Relaxed crystal structures

UO2(SO4) (P21/c), relaxed in r2SCAN:
{"group": "P2_1/c", "cell": {"a": 6.776, "b": 5.829, "c": 12.9, "beta": 102.8}, "sites": [["U", "4e", 0.1818, 0.2562, 0.3377], ["S", "4e", 0.2823, 0.5423, 0.6038], ["O", "4e", 0.0981, 0.5252, 0.2719], ["O", "4e", 0.1116, 0.705, 0.5938], ["O", "4e", 0.2522, 0.509, 0.8993], ["O", "4e", 0.257, 0.1488, 0.1748], ["O", "4e", 0.2872, 0.0505, 0.9985], ["O", "4e", 0.4724, 0.6637, 0.6475]]}

UO2(SO3) (P21/m), relaxed in r2SCAN:
{"group": "P2_1/m", "cell": {"a": 5.648, "b": 9.268, "c": 4.314, "beta": 84.92}, "sites": [["U", "2a", 0, 0, 0], ["S", "2e", 0.2586, 0.25, 0.382], ["O", "2e", 0.1918, 0.25, 0.041], ["O", "4f", 0.1112, 0.1168, 0.4994], ["O", "4f", 0.2789, 0.9152, -0.0267]]}

UO2(SO4) (I-43d), relaxed in r2SCAN:
{"group": "I-43d", "cell": {"a": 11.376}, "sites": [["U", "12a", 0.375, 0, 0.25], ["S", "12b", 0.875, 0, 0.25], ["O", "24d", 0.2206, 0, 0.25], ["O", "48e", 0.4044, 0.2005, 0.1984]]}

UO2(SO4) (P4122), relaxed in r2SCAN:
{"group": "P4_122", "cell": {"a": 5.773, "c": 18.247}, "sites": [["U", "4a", 0, 0.376, 0], ["S", "4c", 0.1249, 0.1249, 0.375], ["O", "8d", 0.1332, 0.0883, 0.0806], ["O", "8d", 0.1337, 0.674, 0.0756], ["O", "8d", 0.7326, 0.3753, 0.0454]]}

UO2(SO4) (P42/m), relaxed in r2SCAN:
{"group": "P4_2/m", "cell": {"a": 5.01, "c": 10.152}, "sites": [["U", "2c", 0, 0.5, 0], ["S", "2e", 0, 0, 0.25], ["O", "4j", 0.2992, 0.3168, 0], ["O", "8k", 0.1335, 0.7956, 0.1679]]}

Th(UO2)6(SO4)8 (Fm-3), relaxed in r2SCAN:
{"group": "Fm-3", "cell": {"a": 16.937}, "sites": [["Th", "4a", 0, 0, 0], ["U", "24d", 0, 0.25, 0.25], ["S", "32f", 0.1329, 0.1329, 0.1329], ["O", "32f", 0.0827, 0.0827, 0.0827], ["O", "96i", 0.0903, 0.1547, 0.2058], ["O", "48h", 0, 0.2919, 0.1554]]}

UO2(SO4) (P31), relaxed in r2SCAN:
{"group": "P3_1", "cell": {"a": 5.594, "c": 14.848}, "sites": [["U", "3a", 0.4996, -0.018, 0.3333], ["S", "3a", 0.0168, 0.0305, 0.5003], ["O", "3a", 0.2292, 0.0636, 0.4351], ["O", "3a", 0.7553, 0.9416, 0.4522], ["O", "3a", 0.1925, 0.8988, 0.2133], ["O", "3a", 0.8405, 1.0181, 0.2343], ["O", "3a", 0.6785, 0.3434, 0.3243], ["O", "3a", 0.3147, 0.621, 0.3417]]}
